Relaxed structures: amorphous Co75B20Nb5

A learned potential made each cell by melting and quenching, and DFT then relaxed it at 0 K.

A cell of the glass, with its volume free (20 B, 75 Co and 5 Nb atoms), relaxed in r2SCAN:
100
Lattice="10.0382 0 0 0 10.0382 0 0 0 10.0382" pbc="T T T"
Co 9.681 8.201 0.013
Co 8.538 0.316 0.119
Co 6.533 5.983 0.142
Co 7.289 8.179 0.117
Co 2.327 6.213 0.339
Co 0.216 2.522 0.409
Co 5.856 3.832 0.439
Co 2.176 8.654 0.558
Co 4.537 1.909 0.916
Co 0.35 4.755 1.101
Co 2.926 3.786 1.151
Co 6.446 0.176 1.274
Co 7.803 2.299 1.288
B 0.393 9.423 1.328
Co 2.002 0.992 1.371
Co 4.407 5.612 1.536
Co 8.543 6.718 1.533
Co 7.87 4.582 1.698
Co 4.095 9.659 1.695
Co 0.765 7.214 1.876
Co 5.939 7.653 2.004
Co 9.732 1.022 2.182
B 6.256 5.62 2.219
Co 3.362 7.499 2.177
Co 8.384 9.026 2.223
B 9.364 3.316 2.255
B 1.932 5.409 2.29
B 5.292 1.019 2.72
Co 1.275 3.136 2.814
Nb 5.57 3.436 2.949
Co 1.632 9.244 3.005
Co 3.34 1.772 3.066
Co 9.961 5.332 3.281
Co 7.323 1.335 3.412
Co 3.246 4.421 3.462
Co 7.53 6.138 3.624
Co 6.181 9.268 3.614
B 9.332 2.249 3.69
Co 8.094 3.69 3.852
Co 2.034 6.824 3.899
Co 9.407 7.587 3.945
Co 3.974 8.855 4.061
Co 0.944 1.287 4.237
Nb 4.989 6.311 4.201
Co 9.044 9.922 4.312
Co 5.045 1.436 4.693
B 7.471 8.128 4.681
B 6.713 2.639 4.919
B 8.813 5.192 5.015
Co 0.333 3.753 5.085
Co 2.689 0.3 5.215
Co 2.778 2.786 5.179
Co 0.982 8.66 5.217
Co 4.971 3.935 5.525
Co 2.591 5.157 5.501
Co 6.955 0.174 5.608
Co 8.707 1.989 5.625
Co 0.506 6.313 5.622
Co 7.725 6.575 5.991
Co 3.026 7.841 6.031
Co 5.758 8.021 5.967
B 1.028 2.164 6.066
Co 7.403 4.13 6.077
B 6.07 5.548 6.355
Co 8.551 8.712 6.4
Co 0.326 0.355 6.521
B 4.238 2.119 6.458
Co 4.493 10.022 6.59
Co 6.313 2.02 6.808
B 1.53 3.769 6.808
Co 4.228 6.039 6.906
B 2.155 9.386 7.159
Co 2.45 1.419 7.273
Nb 9.348 4.994 7.38
Co 3.442 3.743 7.498
Co 0.506 7.928 7.547
Co 1.865 5.788 7.6
Co 8.362 0.853 7.671
B 7.94 2.947 7.722
B 4.468 8.121 7.652
Co 0.133 2.581 7.835
Co 5.941 4.19 8.051
Co 6.106 6.772 8.09
Nb 6.399 9.44 8.202
Co 8.351 7.137 8.318
Co 4.619 1.776 8.429
Co 2.673 7.689 8.498
B 8.807 9.095 8.466
Co 3.503 9.815 8.937
Nb 0.808 0.234 9.022
Co 1.545 4.143 9.117
B 8.752 2.087 9.22
Co 4.167 5.433 9.2
Co 6.725 1.883 9.304
B 4.109 3.44 9.44
Co 0.179 6.146 9.398
Co 2.476 2.116 9.457
Co 8.392 4.054 9.485
B 5.136 0.342 9.883
Co 4.688 7.879 9.973

A cell of the glass, with its volume free (20 B, 75 Co and 5 Nb atoms), relaxed in r2SCAN:
100
Lattice="10.0236 0 0 0 10.0236 0 0 0 10.0236" pbc="T T T"
Co 6.898 7.769 0.044
Co 4.73 3.94 0.169
B 9.947 1.247 0.338
Co 2.2 7.316 0.31
Co 0.731 9.493 0.414
Co 8.262 0.184 0.653
Co 2.991 2.353 0.675
B 8.925 4.555 0.715
Co 5.839 9.744 0.681
Co 0.835 3.05 0.858
Co 6.462 5.638 0.935
Co 6.212 1.956 1.398
Co 0.771 5.426 1.432
Co 4.235 5.991 1.361
Co 8.57 2.64 1.496
Co 8.52 6.559 1.544
B 0.749 7.494 1.715
Co 4.075 0.707 1.829
Co 4.588 8.267 2.059
Co 2.004 9.103 2.223
Co 2.836 4.107 2.255
Co 7.091 8.575 2.303
Co 0.03 0.94 2.36
Co 5.645 4.065 2.381
Co 9.412 8.755 2.448
B 7.847 0.879 2.491
Co 2.516 6.759 2.724
Co 2.146 1.692 2.9
Nb 8.188 4.666 3.065
Co 0.473 3.624 3.171
Co 6.271 6.425 3.203
Co 5.936 0.216 3.335
B 8.184 7.231 3.418
B 8.95 2.224 3.468
Co 0.15 6.576 3.511
Co 6.989 2.391 3.606
B 1.735 5.141 3.626
Nb 4.457 2.356 3.764
Co 3.553 9.569 3.806
Co 4.208 5.199 3.88
B 2.155 8.014 4.238
Co 8.357 0.324 4.345
Co 0.886 9.651 4.276
Co 4.402 7.514 4.466
B 9.002 8.363 4.461
Co 0.468 1.896 4.84
Co 6.812 8.247 4.816
Co 2.312 3.633 4.945
Co 6.242 4.252 5.031
Co 2.708 1.1 5.201
Co 8.604 3.369 5.184
Co 2.43 6.219 5.183
Co 8.277 6.247 5.198
B 5.938 6.33 5.206
Co 0.316 4.993 5.4
Co 0.479 7.737 5.661
Nb 5.12 9.951 5.758
B 9.381 9.456 5.853
Co 6.66 2.035 5.986
Co 2.828 8.598 6.07
Co 4.239 2.754 6.196
Co 4.392 5.275 6.3
Co 8.904 1.473 6.644
Co 1.015 0.388 6.711
B 2.265 2.215 6.799
Co 5.278 7.563 6.806
Co 7.508 9.682 6.768
Co 6.906 5.634 6.913
B 1.584 6.686 6.927
Co 0.467 3.115 7.017
Co 2.08 4.756 7.294
B 9.433 8.385 7.26
Co 8.156 3.799 7.425
Co 9.617 6.244 7.384
Co 3.439 0.652 7.536
B 5.296 1.545 7.53
Co 5.749 3.592 7.822
Co 7.509 7.681 7.805
B 3.863 8.685 7.789
Co 3.289 6.753 8.01
Co 1.379 8.43 8.084
B 3.971 4.747 8.257
Co 5.581 9.565 8.331
Co 3.315 2.898 8.427
Co 9.351 0.008 8.493
Co 7.181 1.464 8.483
B 1.379 6.335 8.713
Co 5.557 5.866 8.767
Co 1.364 1.382 8.882
B 1.449 3.353 8.922
B 7.452 9.449 9.016
Co 9.192 2.547 9.072
Co 7.944 5.617 9.148
Co 0.152 4.795 9.175
Co 4.946 1.621 9.512
Nb 9.499 7.626 9.644
Co 4.586 7.728 9.681
Co 2.558 4.909 9.803
Nb 3.137 9.713 9.832
Co 7.062 3.53 9.856

A cell of the glass, with its volume free (20 B, 75 Co and 5 Nb atoms), relaxed in r2SCAN:
100
Lattice="10.0264 0 0 0 10.0264 0 0 0 10.0264" pbc="T T T"
Co 3.82 1.299 0.119
Co 6.054 1.95 0.179
Co 6.005 9.383 0.29
B 9.691 3.83 0.357
Co 6.278 4.234 0.379
B 2.673 4.868 0.546
Co 9.836 7.283 0.623
B 1.329 8.662 0.624
Co 1.594 3.244 0.738
Co 1.536 0.699 0.751
Co 9.301 1.465 0.953
Co 4.492 5.675 0.971
Nb 6.978 6.874 1.046
Co 2.358 6.847 1.054
B 7.262 0.668 1.153
Co 8.59 9.185 1.314
B 4.17 9.869 1.517
Co 4.671 7.926 1.635
Co 4.307 3.202 1.756
Co 8.081 4.444 1.864
Co 0.358 5.144 1.863
B 6.429 2.946 2.169
B 0.29 8.36 2.249
Co 5.574 1.068 2.262
Co 2.297 8.878 2.389
Co 3.117 1.243 2.605
B 1.8 2.859 2.635
Co 2.737 4.759 2.602
Co 9.774 2.85 2.736
Co 5.835 4.825 2.747
Co 0.229 0.348 2.916
Co 8.806 6.971 2.89
Co 6.817 9.033 2.888
Co 7.921 1.263 2.96
Co 1.283 6.723 3.251
Co 3.688 6.795 3.361
Co 4.452 9.341 3.46
B 9.22 4.827 3.601
Co 5.955 7.046 3.608
B 3.177 3.034 3.731
Co 7.579 3.282 3.966
B 2.085 10.006 3.995
B 6.062 0.623 4.115
Co 5.218 2.762 4.125
Co 1.037 4.179 4.232
Co 1.502 1.84 4.356
Co 7.473 5.536 4.399
Co 0.361 8.537 4.4
Co 4.541 4.984 4.673
Co 8.321 9.909 4.785
Co 2.864 8.346 4.911
Co 9.286 1.891 5.041
Co 7.997 7.741 5.004
Co 9.916 6.246 5.147
Co 2.366 5.868 5.185
Nb 3.797 0.971 5.296
Nb 5.634 8.815 5.586
Co 2.943 3.431 5.698
Co 6.605 1.511 5.795
Co 9.069 4.125 5.754
Co 5.793 6.379 6.006
Co 1.378 9.984 6.01
Co 6.592 4.082 6.094
B 1.127 4.402 6.245
B 4.976 2.744 6.279
B 1.562 7.712 6.253
Co 0.997 2.33 6.633
Co 3.65 6.95 6.745
Co 9.765 8.198 6.923
Co 7.593 9.294 7.049
Co 4.286 4.606 7.141
Nb 8.016 6.323 7.095
Co 9.496 0.524 7.2
Co 8.213 2.385 7.262
Co 1.025 6.062 7.295
Co 3.51 9.31 7.256
Co 3.528 2.032 7.651
Nb 5.581 0.578 7.997
Co 9.671 4.178 7.968
Co 5.751 7.986 8.019
Co 5.917 3.061 8.101
Co 2.043 3.942 8.138
B 7.499 4.304 8.113
Co 1.835 0.385 8.32
B 3.81 7.839 8.539
Co 5.853 5.684 8.653
B 9.732 6.912 8.655
Co 1.669 7.846 8.669
Co 3.256 5.919 8.871
Co 0.224 2.103 8.964
Co 8.006 8.077 9.091
Co 7.92 0.595 9.177
B 2.263 2.173 9.225
Co 9.986 9.439 9.309
Co 4.041 3.639 9.476
Co 8.067 3.015 9.568
Co 0.917 5.436 9.619
Co 8.422 5.471 9.587
B 4.93 7.332 9.78
Co 3.286 9.001 10.003

A cell of the glass, with its volume free (20 B, 75 Co and 5 Nb atoms), relaxed in r2SCAN:
100
Lattice="10.0217 0 0 0 10.0217 0 0 0 10.0217" pbc="T T T"
B 0.201 0.222 0.048
B 9.368 7.285 0.117
Co 7.352 7.533 0.281
Co 5.846 9.589 0.297
Co 3.492 8.598 0.442
Co 0.728 5.83 0.913
Co 5.795 1.88 0.987
B 0.688 3.636 0.963
Co 0.888 8.265 0.988
Co 2.654 4.409 1.133
Co 1.927 0.385 1.171
Co 4.998 6.72 1.158
Co 9.733 1.686 1.266
Co 6.956 5.298 1.305
Co 8.689 9.402 1.269
B 7.793 2.145 1.425
Co 3.531 2.281 1.444
B 4.322 0.387 1.486
Co 8.818 3.975 1.594
Co 4.921 4.179 1.793
B 6.797 8.678 1.899
Co 8.955 6.769 2
Co 2.715 6.79 2.18
Co 1.546 2.506 2.448
Co 6.586 0.512 2.521
Co 4.752 8.679 2.454
B 2.299 8.78 2.463
B 8.554 0.847 2.707
Co 6.798 7.025 2.893
Co 6.797 2.999 3.057
B 6.18 5.038 3.09
Co 0.462 0.145 3.171
Co 3.069 0.476 3.213
Nb 0.657 4.981 3.279
Co 9.316 2.575 3.526
Co 0.784 7.638 3.519
Co 8.364 8.87 3.493
Co 4.449 2.364 3.623
Co 3.227 4.391 3.644
Co 4.674 6.411 3.568
Co 8.08 4.995 3.829
B 8.753 6.981 3.957
B 2.475 6.256 4.161
B 5.752 0.931 4.315
Co 3.312 8.22 4.323
Co 6.059 8.962 4.342
Co 7.768 1.033 4.624
Nb 1.765 2.172 4.805
B 7.739 3.133 4.868
Co 5.568 4.502 4.874
B 9.816 8.618 4.912
Co 6.792 6.729 5.228
Co 1.639 9.633 5.242
Co 4.094 0.545 5.442
Co 9.61 3.712 5.448
Co 1.657 4.75 5.617
Co 5.919 2.401 5.701
Co 3.921 5.896 5.692
Co 9.336 6.388 5.707
Co 9.758 0.998 5.812
Co 7.88 8.633 5.883
Co 3.634 3.288 6.025
Nb 1.627 7.206 6.136
Co 7.502 4.714 6.192
Co 5.016 8.067 6.173
Co 6.386 0.283 6.459
B 3.116 9.047 6.51
Co 9.881 8.745 6.921
B 4.439 1.702 7.117
Co 2.509 1.09 7.231
Nb 8.006 2.449 7.271
Co 1.176 3.03 7.292
Co 5.683 6.026 7.33
B 8.403 0.135 7.397
Co 9.66 4.848 7.48
Co 5.469 3.786 7.596
Co 2.893 5.132 7.666
Co 7.944 6.881 7.736
Co 3.437 7.379 7.85
Co 4.54 9.64 7.882
Co 0.032 1.008 8.141
B 7.598 4.711 8.157
Co 6.92 9.073 8.295
Co 5.845 1.611 8.54
Co 0.607 6.855 8.548
Co 3.371 3.051 8.551
Nb 1.845 9.217 8.605
Co 5.361 7.553 9.029
Co 9.155 8.883 9.043
Co 1.286 4.485 9.157
Co 9.355 3.131 9.316
B 6.67 5.804 9.275
Co 4.69 5.094 9.484
Co 3.786 0.945 9.599
Co 7.945 1.058 9.59
Co 1.546 2.066 9.647
Co 6.979 3.562 9.718
Co 8.726 5.47 9.659
B 4.905 3.149 9.827
Co 2.733 6.444 9.839
